Relaxed structures from a DFT study of these cases:
- the reaction aniline → C6H6N* + H* (by C-H scission) on bare Pt(111)
- the reaction aniline → NHPh* + H* (by N-H scission) on bare Pt(111)
- aniline adsorbed on bare Pt(111)

They can include metastable forms and reference structures, such as a clean host or a free molecule. Learned potentials proposed many of the starting structures, and made any amorphous part.

A slab (C6H7NPt64), relaxed in r2SCAN+rVV10 with the first 32 atoms held:
78
Lattice="11.1024 0 0 -5.5512 9.615 0 0 0 27.5" pbc="T T F"
Pt 0 1.602 6
Pt 2.776 1.602 6
Pt 5.551 1.602 6
Pt 8.327 1.602 6
Pt -1.388 4.006 6
Pt 1.388 4.006 6
Pt 4.163 4.006 6
Pt 6.939 4.006 6
Pt -2.776 6.41 6
Pt 0 6.41 6
Pt 2.776 6.41 6
Pt 5.551 6.41 6
Pt -4.163 8.814 6
Pt -1.388 8.814 6
Pt 1.388 8.814 6
Pt 4.163 8.814 6
Pt 1.388 0.801 8.266
Pt 4.163 0.801 8.266
Pt 6.939 0.801 8.266
Pt 9.715 0.801 8.266
Pt 0 3.205 8.266
Pt 2.776 3.205 8.266
Pt 5.551 3.205 8.266
Pt 8.327 3.205 8.266
Pt -1.388 5.609 8.266
Pt 1.388 5.609 8.266
Pt 4.163 5.609 8.266
Pt 6.939 5.609 8.266
Pt -2.776 8.012 8.266
Pt 0 8.012 8.266
Pt 2.776 8.012 8.266
Pt 5.551 8.012 8.266
Pt 2.778 0.006 10.51
Pt 5.537 0.002 10.537
Pt 1.357 2.41 10.488
Pt 4.162 2.423 10.488
Pt 6.949 2.409 10.493
Pt 9.701 2.38 10.485
Pt -2.777 4.832 10.516
Pt -0.002 4.84 10.538
Pt 2.77 4.818 10.503
Pt 5.554 4.822 10.504
Pt -1.379 7.225 10.547
Pt 4.159 7.223 10.505
Pt -4.147 7.221 10.554
Pt 1.364 7.22 10.578
Pt 2.723 9.584 10.566
Pt 5.559 9.592 10.558
Pt -0.034 1.634 12.819
Pt 8.306 1.603 12.815
Pt 2.754 1.702 12.753
Pt 5.557 1.704 12.767
Pt -1.41 3.935 12.754
Pt 1.411 3.981 12.797
Pt 4.171 4.043 12.801
Pt 6.932 4.016 12.795
Pt -2.759 6.361 12.844
Pt 2.83 6.411 12.788
Pt 5.542 6.426 12.797
Pt 4.107 8.829 12.83
Pt -1.416 8.933 12.806
Pt 0.073 6.321 12.913
Pt -4.238 8.889 12.862
Pt 1.335 8.852 13.017
C -2.116 6.806 14.808
C -2.127 8.275 14.797
C -0.775 6.211 14.923
C 0.409 8.457 14.928
N -3.437 8.854 14.93
C -0.938 9.07 14.895
C 0.417 6.989 14.969
H 2.125 0.215 15.213
H 4.525 0.486 15.228
H -0.732 5.183 15.269
H 1.325 6.515 15.327
H -2.873 6.347 15.449
H -4.06 8.302 15.511
H 1.118 8.947 15.596

A slab (C6H7NPt64), relaxed in r2SCAN+rVV10 with the first 32 atoms held:
78
Lattice="11.1024 0 0 -5.5512 9.615 0 0 0 27.5" pbc="T T F"
Pt 0 1.602 6
Pt 2.776 1.602 6
Pt 5.551 1.602 6
Pt 8.327 1.602 6
Pt -1.388 4.006 6
Pt 1.388 4.006 6
Pt 4.163 4.006 6
Pt 6.939 4.006 6
Pt -2.776 6.41 6
Pt 0 6.41 6
Pt 2.776 6.41 6
Pt 5.551 6.41 6
Pt -4.163 8.814 6
Pt -1.388 8.814 6
Pt 1.388 8.814 6
Pt 4.163 8.814 6
Pt 1.388 0.801 8.266
Pt 4.163 0.801 8.266
Pt 6.939 0.801 8.266
Pt 9.715 0.801 8.266
Pt 0 3.205 8.266
Pt 2.776 3.205 8.266
Pt 5.551 3.205 8.266
Pt 8.327 3.205 8.266
Pt -1.388 5.609 8.266
Pt 1.388 5.609 8.266
Pt 4.163 5.609 8.266
Pt 6.939 5.609 8.266
Pt -2.776 8.012 8.266
Pt 0 8.012 8.266
Pt 2.776 8.012 8.266
Pt 5.551 8.012 8.266
Pt 1.373 2.396 10.486
Pt 4.165 2.413 10.5
Pt 6.95 2.417 10.496
Pt 9.704 2.396 10.489
Pt -2.761 4.844 10.544
Pt 0.005 4.828 10.522
Pt 2.78 4.806 10.496
Pt 5.564 4.819 10.509
Pt -4.127 7.207 10.549
Pt 4.181 7.22 10.495
Pt -2.756 9.613 10.533
Pt 5.537 9.612 10.49
Pt -1.378 7.23 10.555
Pt 1.372 7.214 10.558
Pt -0.011 9.609 10.56
Pt 2.726 9.589 10.562
Pt 2.847 6.397 12.749
Pt -0.008 1.602 12.799
Pt 8.329 1.608 12.801
Pt 2.75 1.672 12.782
Pt 5.579 1.696 12.764
Pt -1.389 3.944 12.768
Pt 1.42 3.971 12.787
Pt 4.189 4.035 12.8
Pt 6.961 4.034 12.802
Pt 5.581 6.425 12.808
Pt -4.222 8.848 12.765
Pt 4.162 8.82 12.809
Pt 0.052 6.309 12.861
Pt -1.427 8.951 12.896
Pt -2.716 6.432 12.956
Pt 1.392 8.815 12.959
C -0.555 6.242 14.921
C -1.901 6.861 14.888
C -1.896 8.327 14.938
C 0.648 8.476 14.934
C -0.692 9.09 14.935
C 0.635 7.02 15.127
H 4.807 0.513 15.249
H -0.517 5.218 15.282
H -2.811 8.816 15.257
H -2.641 6.377 15.528
H 2.618 6.916 15.49
H 1.811 5.437 15.574
H 1.375 8.993 15.561
N 1.738 6.442 15.66

A slab (C6H7NPt64), relaxed in r2SCAN+rVV10 with the first 32 atoms held:
78
Lattice="11.1024 0 0 -5.5512 9.615 0 0 0 27.5" pbc="T T F"
Pt 0 1.602 6
Pt 2.776 1.602 6
Pt 5.551 1.602 6
Pt 8.327 1.602 6
Pt -1.388 4.006 6
Pt 1.388 4.006 6
Pt 4.163 4.006 6
Pt 6.939 4.006 6
Pt -2.776 6.41 6
Pt 0 6.41 6
Pt 2.776 6.41 6
Pt 5.551 6.41 6
Pt -4.163 8.814 6
Pt -1.388 8.814 6
Pt 1.388 8.814 6
Pt 4.163 8.814 6
Pt 1.388 0.801 8.266
Pt 4.163 0.801 8.266
Pt 6.939 0.801 8.266
Pt 9.715 0.801 8.266
Pt 0 3.205 8.266
Pt 2.776 3.205 8.266
Pt 5.551 3.205 8.266
Pt 8.327 3.205 8.266
Pt -1.388 5.609 8.266
Pt 1.388 5.609 8.266
Pt 4.163 5.609 8.266
Pt 6.939 5.609 8.266
Pt -2.776 8.012 8.266
Pt 0 8.012 8.266
Pt 2.776 8.012 8.266
Pt 5.551 8.012 8.266
Pt 5.578 0 10.485
Pt 1.382 2.394 10.503
Pt 4.173 2.375 10.488
Pt 9.707 2.395 10.505
Pt -0.013 4.803 10.504
Pt 2.761 4.798 10.488
Pt 5.544 4.807 10.509
Pt -1.409 7.198 10.516
Pt 1.378 7.218 10.493
Pt 4.168 7.198 10.537
Pt 6.923 7.214 10.548
Pt -2.804 9.597 10.539
Pt 6.955 2.421 10.554
Pt 8.31 4.817 10.553
Pt 2.829 9.585 10.567
Pt 5.556 9.59 10.579
Pt 8.342 1.549 12.83
Pt 2.789 1.637 12.799
Pt 5.543 1.561 12.818
Pt -0.027 1.65 12.789
Pt 4.089 3.94 12.753
Pt -1.396 3.991 12.797
Pt 1.354 3.996 12.801
Pt 5.462 6.327 12.806
Pt -0.004 6.401 12.795
Pt 2.684 6.366 12.767
Pt -2.742 6.451 12.843
Pt -1.313 8.832 12.754
Pt 1.398 8.797 12.814
Pt 6.913 3.908 12.857
Pt -4.121 8.923 12.914
Pt 4.158 8.75 13.018
C 6.392 6.041 14.804
C -3.445 6.788 14.809
N 6.547 4.62 14.937
C 5.109 6.671 14.896
C 4.964 8.145 14.928
C -3.602 8.247 14.923
C -4.873 8.888 14.97
H 5.701 4.137 15.227
H 4.261 6.079 15.23
H 0.633 0.296 15.327
H -2.734 8.799 15.268
H -2.666 6.362 15.447
H 7.345 4.357 15.508
H 4.185 8.511 15.597

A slab (C6H7NPt64), relaxed in r2SCAN+rVV10 with the first 32 atoms held:
78
Lattice="11.1024 0 0 -5.5512 9.615 0 0 0 27.5" pbc="T T F"
Pt 0 1.602 6
Pt 2.776 1.602 6
Pt 5.551 1.602 6
Pt 8.327 1.602 6
Pt -1.388 4.006 6
Pt 1.388 4.006 6
Pt 4.163 4.006 6
Pt 6.939 4.006 6
Pt -2.776 6.41 6
Pt 0 6.41 6
Pt 2.776 6.41 6
Pt 5.551 6.41 6
Pt -4.163 8.814 6
Pt -1.388 8.814 6
Pt 1.388 8.814 6
Pt 4.163 8.814 6
Pt 1.388 0.801 8.266
Pt 4.163 0.801 8.266
Pt 6.939 0.801 8.266
Pt 9.715 0.801 8.266
Pt 0 3.205 8.266
Pt 2.776 3.205 8.266
Pt 5.551 3.205 8.266
Pt 8.327 3.205 8.266
Pt -1.388 5.609 8.266
Pt 1.388 5.609 8.266
Pt 4.163 5.609 8.266
Pt 6.939 5.609 8.266
Pt -2.776 8.012 8.266
Pt 0 8.012 8.266
Pt 2.776 8.012 8.266
Pt 5.551 8.012 8.266
Pt 4.168 2.396 10.5
Pt 6.935 2.395 10.499
Pt -2.756 4.786 10.533
Pt 2.756 4.786 10.533
Pt 5.551 4.82 10.485
Pt -4.167 7.22 10.487
Pt -1.368 7.181 10.535
Pt 1.369 7.18 10.536
Pt 4.166 7.22 10.487
Pt -2.774 9.598 10.494
Pt 0 9.594 10.507
Pt 2.775 9.598 10.494
Pt 0 0.056 10.556
Pt -1.384 2.417 10.565
Pt 1.385 2.417 10.565
Pt 0 4.783 10.566
Pt 2.836 1.524 12.766
Pt 8.268 1.524 12.765
Pt 5.552 1.553 12.797
Pt 4.23 3.985 12.782
Pt 6.873 3.986 12.781
Pt -2.833 6.439 12.763
Pt 2.834 6.438 12.765
Pt 5.552 6.41 12.798
Pt -4.165 8.802 12.799
Pt -1.38 8.772 12.802
Pt 1.381 8.771 12.802
Pt 4.165 8.801 12.799
Pt -1.529 3.971 12.9
Pt 1.53 3.97 12.9
Pt 0.001 6.342 12.917
Pt 0 1.574 12.956
C -0.001 2.467 14.9
C -1.234 3.263 14.933
C 1.234 3.261 14.935
C -1.242 4.691 14.915
C 1.244 4.689 14.915
C 0.001 5.495 14.921
H 2.136 2.756 15.265
H 8.965 2.76 15.264
H -2.134 5.199 15.27
H 2.136 5.196 15.27
H -0.001 1.582 15.537
H -0.823 7.172 15.692
H 0.827 7.172 15.692
N 0.002 6.591 15.805

A slab (C6H7NPt64), relaxed in r2SCAN+rVV10 with the first 32 atoms held:
78
Lattice="11.1024 0 0 -5.5512 9.615 0 0 0 27.5" pbc="T T F"
Pt 0 1.602 6
Pt 2.776 1.602 6
Pt 5.551 1.602 6
Pt 8.327 1.602 6
Pt -1.388 4.006 6
Pt 1.388 4.006 6
Pt 4.163 4.006 6
Pt 6.939 4.006 6
Pt -2.776 6.41 6
Pt 0 6.41 6
Pt 2.776 6.41 6
Pt 5.551 6.41 6
Pt -4.163 8.814 6
Pt -1.388 8.814 6
Pt 1.388 8.814 6
Pt 4.163 8.814 6
Pt 1.388 0.801 8.266
Pt 4.163 0.801 8.266
Pt 6.939 0.801 8.266
Pt 9.715 0.801 8.266
Pt 0 3.205 8.266
Pt 2.776 3.205 8.266
Pt 5.551 3.205 8.266
Pt 8.327 3.205 8.266
Pt -1.388 5.609 8.266
Pt 1.388 5.609 8.266
Pt 4.163 5.609 8.266
Pt 6.939 5.609 8.266
Pt -2.776 8.012 8.266
Pt 0 8.012 8.266
Pt 2.776 8.012 8.266
Pt 5.551 8.012 8.266
Pt 0.011 0.005 10.494
Pt 5.522 0.006 10.488
Pt 8.327 0.018 10.488
Pt -1.384 2.418 10.504
Pt 1.387 2.429 10.517
Pt 4.162 2.436 10.539
Pt 6.935 2.414 10.503
Pt -2.779 4.819 10.505
Pt 2.786 4.82 10.548
Pt 1.391 7.218 10.509
Pt 4.151 7.213 10.538
Pt -2.789 9.591 10.486
Pt 0.017 4.817 10.554
Pt 5.528 4.815 10.578
Pt -1.381 7.189 10.556
Pt 6.887 7.18 10.567
Pt 2.756 1.53 12.755
Pt -0.004 1.611 12.795
Pt 5.576 1.575 12.799
Pt 8.337 1.638 12.801
Pt -1.395 4.021 12.798
Pt 1.407 3.957 12.845
Pt 6.996 4.006 12.789
Pt -2.829 6.424 12.831
Pt 2.75 6.529 12.805
Pt -4.181 8.813 12.815
Pt -1.419 8.843 12.819
Pt 1.369 8.912 12.753
Pt 4.172 8.915 12.767
Pt 4.239 3.916 12.914
Pt -0.071 6.482 12.859
Pt 5.501 6.447 13.018
C 2.05 4.4 14.809
C 2.038 5.87 14.8
C 3.391 3.805 14.924
C 4.575 6.052 14.93
N 0.729 6.449 14.933
C 3.227 6.665 14.896
C 4.583 4.584 14.971
H 0.74 7.425 15.216
H 3.138 7.696 15.229
H 3.434 2.778 15.27
H 5.49 4.11 15.328
H 1.294 3.942 15.45
H 0.106 5.896 15.514
H 5.284 6.543 15.597

A slab (C6H7NPt64), relaxed in r2SCAN+rVV10 with the first 32 atoms held:
78
Lattice="11.1024 0 0 -5.5512 9.615 0 0 0 27.5" pbc="T T F"
Pt 0 1.602 6
Pt 2.776 1.602 6
Pt 5.551 1.602 6
Pt 8.327 1.602 6
Pt -1.388 4.006 6
Pt 1.388 4.006 6
Pt 4.163 4.006 6
Pt 6.939 4.006 6
Pt -2.776 6.41 6
Pt 0 6.41 6
Pt 2.776 6.41 6
Pt 5.551 6.41 6
Pt -4.163 8.814 6
Pt -1.388 8.814 6
Pt 1.388 8.814 6
Pt 4.163 8.814 6
Pt 1.388 0.801 8.266
Pt 4.163 0.801 8.266
Pt 6.939 0.801 8.266
Pt 9.715 0.801 8.266
Pt 0 3.205 8.266
Pt 2.776 3.205 8.266
Pt 5.551 3.205 8.266
Pt 8.327 3.205 8.266
Pt -1.388 5.609 8.266
Pt 1.388 5.609 8.266
Pt 4.163 5.609 8.266
Pt 6.939 5.609 8.266
Pt -2.776 8.012 8.266
Pt 0 8.012 8.266
Pt 2.776 8.012 8.266
Pt 5.551 8.012 8.266
Pt 8.354 0 10.486
Pt 1.38 2.394 10.505
Pt 4.157 2.394 10.503
Pt 6.949 2.375 10.488
Pt 2.761 4.803 10.504
Pt 5.536 4.797 10.488
Pt 8.32 4.807 10.509
Pt -1.404 7.214 10.548
Pt 1.367 7.198 10.517
Pt 4.154 7.217 10.494
Pt 6.943 7.199 10.538
Pt -0.027 9.597 10.539
Pt -1.372 2.421 10.556
Pt -0.017 4.817 10.554
Pt -5.498 9.585 10.567
Pt -2.771 9.591 10.578
Pt 0.015 1.548 12.831
Pt 5.563 1.637 12.798
Pt 8.317 1.559 12.819
Pt 2.747 1.651 12.789
Pt 6.865 3.939 12.753
Pt 1.378 3.991 12.797
Pt 4.128 3.996 12.801
Pt -2.866 6.327 12.805
Pt 0.034 6.45 12.844
Pt 2.771 6.4 12.796
Pt 5.46 6.366 12.767
Pt 1.461 8.831 12.755
Pt 4.173 8.797 12.815
Pt -1.415 3.906 12.859
Pt -1.348 8.924 12.915
Pt -4.169 8.75 13.019
C -1.938 6.039 14.8
C -0.671 6.783 14.808
N -1.784 4.616 14.932
C -3.22 6.671 14.896
C -3.363 8.145 14.928
C -0.825 8.242 14.924
C -2.095 8.886 14.971
H 8.469 4.136 15.219
H 7.034 6.08 15.23
H 3.414 0.294 15.327
H 0.044 8.792 15.269
H 0.105 6.357 15.449
H -0.991 4.352 15.51
H -4.142 8.513 15.596

A slab (C6H7NPt64), relaxed in r2SCAN+rVV10 with the first 32 atoms held:
78
Lattice="11.1024 0 0 -5.5512 9.615 0 0 0 27.5" pbc="T T F"
Pt 0 1.602 6
Pt 2.776 1.602 6
Pt 5.551 1.602 6
Pt 8.327 1.602 6
Pt -1.388 4.006 6
Pt 1.388 4.006 6
Pt 4.163 4.006 6
Pt 6.939 4.006 6
Pt -2.776 6.41 6
Pt 0 6.41 6
Pt 2.776 6.41 6
Pt 5.551 6.41 6
Pt -4.163 8.814 6
Pt -1.388 8.814 6
Pt 1.388 8.814 6
Pt 4.163 8.814 6
Pt 1.388 0.801 8.266
Pt 4.163 0.801 8.266
Pt 6.939 0.801 8.266
Pt 9.715 0.801 8.266
Pt 0 3.205 8.266
Pt 2.776 3.205 8.266
Pt 5.551 3.205 8.266
Pt 8.327 3.205 8.266
Pt -1.388 5.609 8.266
Pt 1.388 5.609 8.266
Pt 4.163 5.609 8.266
Pt 6.939 5.609 8.266
Pt -2.776 8.012 8.266
Pt 0 8.012 8.266
Pt 2.776 8.012 8.266
Pt 5.551 8.012 8.266
Pt 5.584 0.019 10.499
Pt 1.381 2.408 10.499
Pt 4.182 2.383 10.493
Pt 9.701 2.404 10.51
Pt -0.015 4.817 10.498
Pt 2.762 4.81 10.485
Pt 5.554 4.8 10.502
Pt -1.405 7.212 10.511
Pt 1.376 7.246 10.499
Pt 4.151 7.222 10.506
Pt 6.926 7.228 10.539
Pt -2.803 9.612 10.535
Pt 6.958 2.429 10.575
Pt 8.307 4.827 10.563
Pt -5.545 9.604 10.581
Pt 2.827 9.611 10.585
Pt 5.443 6.351 12.727
Pt -1.329 8.857 12.744
Pt 5.519 1.632 12.845
Pt -0.016 1.678 12.789
Pt 2.786 1.675 12.792
Pt -1.388 4.027 12.792
Pt 1.354 4.029 12.797
Pt 4.088 3.979 12.754
Pt 0.003 6.427 12.79
Pt 2.694 6.392 12.767
Pt -2.742 6.489 12.847
Pt 8.38 1.624 12.863
Pt 6.898 4.027 12.928
Pt 1.411 8.789 12.852
Pt -4.11 8.952 12.925
Pt 4.204 8.742 13.022
H 6.951 0.817 13.704
C 5.297 6.571 14.825
N 6.782 4.637 14.946
C 6.63 5.998 14.886
C -3.296 6.874 14.874
C 5.053 8.031 14.917
C -3.541 8.318 14.96
C -4.853 8.868 14.989
H 7.742 4.437 15.232
H 4.503 5.918 15.177
H 0.573 0.269 15.347
H -2.718 8.939 15.298
H -2.436 6.507 15.433
H 4.226 8.327 15.562

A slab (C6H7NPt64), relaxed in r2SCAN+rVV10 with the first 32 atoms held:
78
Lattice="11.1024 0 0 -5.5512 9.615 0 0 0 27.5" pbc="T T F"
Pt 0 1.602 6
Pt 2.776 1.602 6
Pt 5.551 1.602 6
Pt 8.327 1.602 6
Pt -1.388 4.006 6
Pt 1.388 4.006 6
Pt 4.163 4.006 6
Pt 6.939 4.006 6
Pt -2.776 6.41 6
Pt 0 6.41 6
Pt 2.776 6.41 6
Pt 5.551 6.41 6
Pt -4.163 8.814 6
Pt -1.388 8.814 6
Pt 1.388 8.814 6
Pt 4.163 8.814 6
Pt 1.388 0.801 8.266
Pt 4.163 0.801 8.266
Pt 6.939 0.801 8.266
Pt 9.715 0.801 8.266
Pt 0 3.205 8.266
Pt 2.776 3.205 8.266
Pt 5.551 3.205 8.266
Pt 8.327 3.205 8.266
Pt -1.388 5.609 8.266
Pt 1.388 5.609 8.266
Pt 4.163 5.609 8.266
Pt 6.939 5.609 8.266
Pt -2.776 8.012 8.266
Pt 0 8.012 8.266
Pt 2.776 8.012 8.266
Pt 5.551 8.012 8.266
Pt 5.572 0.002 10.489
Pt 1.384 2.408 10.512
Pt 4.183 2.398 10.482
Pt 6.957 2.385 10.484
Pt 9.706 2.412 10.513
Pt -0.009 4.806 10.526
Pt 2.757 4.801 10.505
Pt 5.547 4.83 10.513
Pt -4.166 7.22 10.545
Pt -1.412 7.207 10.543
Pt 1.372 7.223 10.494
Pt 4.161 7.224 10.525
Pt -2.797 9.609 10.526
Pt -2.767 4.832 10.555
Pt -5.544 9.607 10.58
Pt 2.834 9.59 10.593
Pt -0.031 1.625 12.782
Pt 5.557 1.624 12.818
Pt 8.279 1.62 12.825
Pt 2.835 1.672 12.778
Pt 1.4 4.041 12.848
Pt 4.133 3.979 12.785
Pt 6.933 3.955 12.753
Pt 5.493 6.326 12.784
Pt -0.012 6.437 12.802
Pt 2.705 6.399 12.755
Pt 1.348 8.828 12.828
Pt -1.303 8.861 12.766
Pt -1.435 4.038 12.865
Pt -2.79 6.42 12.94
Pt -4.026 8.94 12.875
Pt 4.024 8.835 13.011
H -0.026 3.233 13.722
C 5.153 8.133 14.482
C -4.804 8.952 14.848
C 5.223 6.729 14.859
C -3.364 6.879 14.971
C -3.525 8.342 14.973
H 0.585 0.363 15.163
C 6.495 6.147 15.21
H 4.319 6.22 15.183
H -2.69 8.934 15.333
H -2.516 6.518 15.55
H 5.73 4.339 15.689
H 7.423 4.43 15.721
N 6.546 4.931 15.775
